Relaxed point defects in Ni12SbGa2Co (P4/mmm)

Each is one defect in a periodic cell, named by the atoms that it adds and removes. Nearby atoms may have rearranged, and its site needn't be the most stable one. Unless it was free, the lattice is the bulk crystal's, which may come from another functional.

One interstitial H atom (Co8Ga16HNi96Sb8, net moment 0.7 μB), relaxed in r2SCAN with the lattice free:
129
Lattice="0 7.1898 0 7.1898 7.1898 0 -17.9746 -17.9746 -28.1657" pbc="T T T"
Co -16.181 -12.588 -28.159
Ni -14.383 -10.791 -28.16
Co -12.586 -8.993 -28.159
Ni -14.383 -7.195 -28.16
Ni -10.789 -7.195 -28.16
Co -12.586 -5.398 -28.156
Ni -10.789 -3.601 -28.16
Ni -16.181 -14.387 -26.514
Ni -14.385 -12.588 -26.509
Ni -16.181 -10.789 -26.514
Ni -12.586 -10.789 -26.509
Ni -14.385 -8.993 -26.514
Ni -10.787 -8.993 -26.514
Ni -12.586 -7.197 -26.509
Ni -10.787 -5.398 -26.509
Ga -14.384 -10.79 -24.761
Ga -14.384 -7.196 -24.761
Ga -10.789 -7.196 -24.761
Ga -10.789 -3.601 -24.761
Ni -12.586 -8.993 -24.743
Ni -12.586 -5.398 -24.744
Ni -8.991 -5.398 -24.743
Ni -8.991 -1.803 -24.742
Ni -14.383 -12.588 -23.014
Ni -12.586 -10.791 -23.014
Ni -14.383 -8.993 -23.014
Ni -10.789 -8.993 -23.014
Ni -12.586 -7.195 -23.014
Ni -8.991 -7.195 -23.014
Ni -10.789 -5.398 -23.014
Ni -8.991 -3.601 -23.014
Ni -12.586 -8.993 -21.123
Sb -10.789 -7.195 -21.123
Ni -12.586 -5.398 -21.123
Ni -8.991 -5.398 -21.123
Sb -10.789 -3.601 -21.123
Sb -7.194 -3.601 -21.123
Ni -8.991 -1.803 -21.123
Sb -7.194 -0.006 -21.123
Ni -10.789 -8.993 -19.232
Ni -8.991 -7.196 -19.232
Ni -10.789 -5.398 -19.232
Ni -7.194 -5.398 -19.232
Ni -8.991 -3.601 -19.232
Ni -5.396 -3.601 -19.232
Ni -7.194 -1.803 -19.232
Ni -5.396 -0.006 -19.232
Ga -10.789 -7.196 -17.487
Ni -8.991 -5.398 -17.503
Ga -10.789 -3.601 -17.487
Ga -7.194 -3.601 -17.487
Ni -8.991 -1.803 -17.504
Ni -5.396 -1.803 -17.503
Ga -7.194 -0.006 -17.487
Ni -5.396 1.792 -17.504
Ni -8.991 -7.196 -15.736
Ni -7.194 -5.398 -15.736
Ni -8.991 -3.601 -15.736
Ni -5.396 -3.601 -15.736
Ni -7.194 -1.803 -15.736
Ni -3.599 -1.803 -15.736
Ni -5.396 -0.006 -15.736
Ni -3.599 1.792 -15.736
Co -8.991 -5.398 -14.088
Ni -7.194 -3.601 -14.088
Co -5.396 -1.803 -14.088
Ni -7.194 -0.006 -14.088
Ni -3.599 -0.006 -14.088
Co -5.396 1.792 -14.088
Ni -3.599 3.589 -14.088
Co -1.801 5.387 -14.088
Ni -7.193 -5.398 -12.44
Ni -5.396 -3.601 -12.44
Ni -7.193 -1.803 -12.44
Ni -3.599 -1.803 -12.44
Ni -5.396 -0.005 -12.44
Ni -1.801 -0.005 -12.44
Ni -3.599 1.792 -12.44
Ni -1.801 3.589 -12.44
Ni -5.396 -1.803 -10.672
Ga -3.6 -0.005 -10.691
Ni -5.396 1.792 -10.67
Ni -1.801 1.792 -10.672
Ga -3.6 3.588 -10.691
Ga -0.003 3.588 -10.691
Ni -1.801 5.387 -10.675
Ga -0.003 7.185 -10.691
Ni -5.396 -3.6 -8.939
Ni -3.599 -1.803 -8.946
Ni -5.396 -0.007 -8.939
Ni -1.801 -0.006 -8.946
Ni -3.598 1.792 -8.939
Ni -0.005 1.792 -8.939
Ni -1.801 3.589 -8.946
Ni -0.004 5.387 -8.946
Sb -3.59 -0.015 -7.058
Sb -3.59 3.598 -7.058
Sb -0.013 3.598 -7.058
Sb -0.013 7.175 -7.058
Ni 1.794 8.982 -7.066
Ni -1.801 1.792 -7.047
Ni -1.801 5.387 -7.049
Ni 1.794 5.387 -7.047
Ni -1.801 -0.01 -5.152
Ni -0.029 1.792 -5.159
Ni -1.801 3.593 -5.152
Ni 1.794 3.614 -5.159
Ni -0.008 5.387 -5.152
Ni 3.595 5.387 -5.152
Ni 1.794 7.159 -5.159
H 1.794 8.982 -5.155
Ni 3.616 8.982 -5.159
Ni -1.801 1.792 -3.412
Ga -0.009 3.594 -3.392
Ni -1.801 5.387 -3.413
Ni 1.794 5.387 -3.412
Ga -0.009 7.179 -3.392
Ga 3.596 7.179 -3.392
Ni 1.794 8.982 -3.387
Ga 3.596 10.784 -3.392
Ni -0.01 1.792 -1.642
Ni 1.794 3.595 -1.642
Ni -0.006 5.387 -1.638
Ni 3.594 5.387 -1.638
Ni 1.794 7.178 -1.642
Ni 5.389 7.182 -1.638
Ni 3.597 8.982 -1.642
Ni 5.389 10.782 -1.638
Co 1.794 8.982 -0.001
